Relaxed crystal structures

Ba2PbWO6 (I4/m), relaxed in r2SCAN:
{"group": "I4/m", "cell": {"a": 6.052, "c": 8.797}, "sites": [["W", "2a", 0, 0, 0], ["Pb", "2b", 0, 0, 0.5], ["Ba", "4d", 0, 0.5, 0.25], ["O", "4e", 0, 0, 0.2197], ["O", "8h", 0.2781, 0.1545, 0]]}

PbO (Fm-3m), relaxed in r2SCAN:
{"group": "Fm-3m", "cell": {"a": 5.216}, "sites": [["Pb", "4a", 0, 0, 0], ["O", "4b", 0.5, 0.5, 0.5]]}

BaTiWO6 (P6322), relaxed in r2SCAN:
{"group": "P6_322", "cell": {"a": 5.203, "c": 11.366}, "sites": [["Ba", "2a", 0, 0, 0], ["Ti", "2c", "1/3", "2/3", 0.25], ["W", "2d", "1/3", "2/3", 0.75], ["O", "12i", 0.4008, 0.0055, 0.153]]}

BaTiWO6 (P312), relaxed in r2SCAN:
{"group": "P312", "cell": {"a": 5.207, "c": 5.686}, "sites": [["Ba", "1a", 0, 0, 0], ["Ti", "1d", "1/3", "2/3", 0.5], ["W", "1f", "2/3", "1/3", 0.5], ["O", "6l", 0.4017, 0.0055, 0.306]]}

BaZrWO6 (P6322), relaxed in r2SCAN:
{"group": "P6_322", "cell": {"a": 5.411, "c": 11.279}, "sites": [["Ba", "2a", 0, 0, 0], ["Zr", "2c", "1/3", "2/3", 0.25], ["W", "2d", "1/3", "2/3", 0.75], ["O", "12i", 0.4008, 0.0226, 0.1519]]}

BaSnWO6 (P6322), relaxed in r2SCAN:
{"group": "P6_322", "cell": {"a": 5.378, "c": 11.308}, "sites": [["Ba", "2a", 0, 0, 0], ["Sn", "2c", "1/3", "2/3", 0.25], ["W", "2d", "1/3", "2/3", 0.75], ["O", "12i", 0.4023, 0.0184, 0.1518]]}

RaBa2WO6 (I4/m), relaxed in r2SCAN:
{"group": "I4/m", "cell": {"a": 6.186, "c": 9.074}, "sites": [["W", "2a", 0, 0, 0], ["Ra", "2b", 0, 0, 0.5], ["Ba", "4d", 0, 0.5, 0.25], ["O", "4e", 0, 0, 0.214], ["O", "8h", 0.2854, 0.125, 0]]}

BaTiWO6 (P321), relaxed in r2SCAN:
{"group": "P321", "cell": {"a": 5.212, "c": 11.372}, "sites": [["Ba", "1a", 0, 0, 0], ["Ba", "1b", 0, 0, 0.5], ["Ti", "2d", "1/3", "2/3", 0.233], ["W", "2d", "1/3", "2/3", 0.738], ["O", "6g", 0.4032, 0.0087, 0.1528], ["O", "6g", 0.3957, 0.392, 0.3467]]}
